Relaxed crystal structures

Ni2HfSn (Fm-3m), relaxed in PBE:
{"group": "Fm-3m", "cell": {"a": 6.287}, "sites": [["Ni", "8c", 0.25, 0.25, 0.25], ["Hf", "4a", 0, 0, 0], ["Sn", "4b", 0.5, 0.5, 0.5]]}

TiNbBe2 (Fm-3m), relaxed in PBE:
{"group": "Fm-3m", "cell": {"a": 5.931}, "sites": [["Be", "8c", 0.25, 0.25, 0.25], ["Ti", "4a", 0, 0, 0], ["Nb", "4b", 0.5, 0.5, 0.5]]}

TiBe (Pm-3m), relaxed in PBE:
{"group": "Pm-3m", "cell": {"a": 2.932}, "sites": [["Ti", "1a", 0, 0, 0], ["Be", "1b", 0.5, 0.5, 0.5]]}

Ti2CoAl (Fm-3m), relaxed in PBE:
{"group": "Fm-3m", "cell": {"a": 6.202}, "sites": [["Ti", "8c", 0.25, 0.25, 0.25], ["Co", "4a", 0, 0, 0], ["Al", "4b", 0.5, 0.5, 0.5]]}

Zr2TiAl (Fm-3m), relaxed in PBE:
{"group": "Fm-3m", "cell": {"a": 6.831}, "sites": [["Zr", "8c", 0.25, 0.25, 0.25], ["Ti", "4a", 0, 0, 0], ["Al", "4b", 0.5, 0.5, 0.5]]}

ScTi2Nb (Fm-3m), relaxed in PBE:
{"group": "Fm-3m", "cell": {"a": 6.694}, "sites": [["Ti", "8c", 0.25, 0.25, 0.25], ["Nb", "4a", 0, 0, 0], ["Sc", "4b", 0.5, 0.5, 0.5]]}
